Relaxed structures: P4/nmm BiOCl(001) on P4/nmm TmOI(001)

1 cell of BiOCl(001) on 1 of TmOI(001), with [010] along [100]; the film is strained by −1.0% and −1.0% in the plane and +1.7% along its normal. The learned potential PET-MAD placed the film on the substrate, for up to three pairs of terminations. DFT then relaxed up to 6 Å on each side of the interface, with the rest of the substrate held and the rest of the film rigid, and the same atoms of each slab alone.

The interface (6 Bi, 6 Cl, 4 I, 10 O and 4 Tm atoms), relaxed in r2SCAN+rVV10:
30
Lattice="3.8527 0 0 0 3.8527 0 0 0 51.84" pbc="T T F"
I 1.925 3.851 6.789
Tm 0.001 1.924 8.709
O 1.927 1.925 9.825
O 0.001 3.851 9.825
Tm 1.926 0 10.937
I 0 1.926 12.829
I 1.926 0 16.066
Tm 0.001 1.926 17.964
O 0.002 0 19.022
O 1.928 1.926 19.022
Tm 1.928 0 20.081
I 0.004 1.926 21.963
Cl 1.935 3.852 24.797
Bi 0.01 1.926 26.165
O 1.936 1.927 27.43
O 0.011 3.852 27.43
Bi 1.937 0 28.698
Cl 0.011 1.927 30.049
Cl 1.938 0.001 32.276
Bi 0.011 1.927 33.628
O 0.011 0 34.901
O 1.937 1.928 34.903
Bi 1.938 0.001 36.176
Cl 0.011 1.927 37.528
Cl 1.938 0.001 39.756
Bi 0.009 1.932 41.113
O 0.009 0.004 42.377
O 1.936 1.93 42.378
Bi 1.933 0.001 43.648
Cl 0.01 1.931 45.043

The strained slab of P4/nmm BiOCl(001) alone (6 Bi, 6 Cl and 6 O atoms), relaxed in r2SCAN+rVV10:
18
Lattice="3.8527 0 0 0 3.8527 0 0 0 33.6" pbc="T T F"
Cl 1.941 0.004 6.66
Bi 0.011 1.923 8.056
O 0.013 0.001 9.326
O 1.941 1.926 9.324
Bi 1.942 0.001 10.59
Cl 0.016 1.925 11.945
Cl 1.942 3.851 14.173
Bi 0.016 1.925 15.525
O 1.942 1.926 16.8
O 0.016 3.851 16.798
Bi 1.942 3.852 18.073
Cl 0.016 1.925 19.425
Cl 1.942 3.851 21.652
Bi 0.014 1.93 23.009
O 0.014 0.002 24.274
O 1.94 1.928 24.275
Bi 1.937 3.852 25.544
Cl 0.015 1.929 26.94
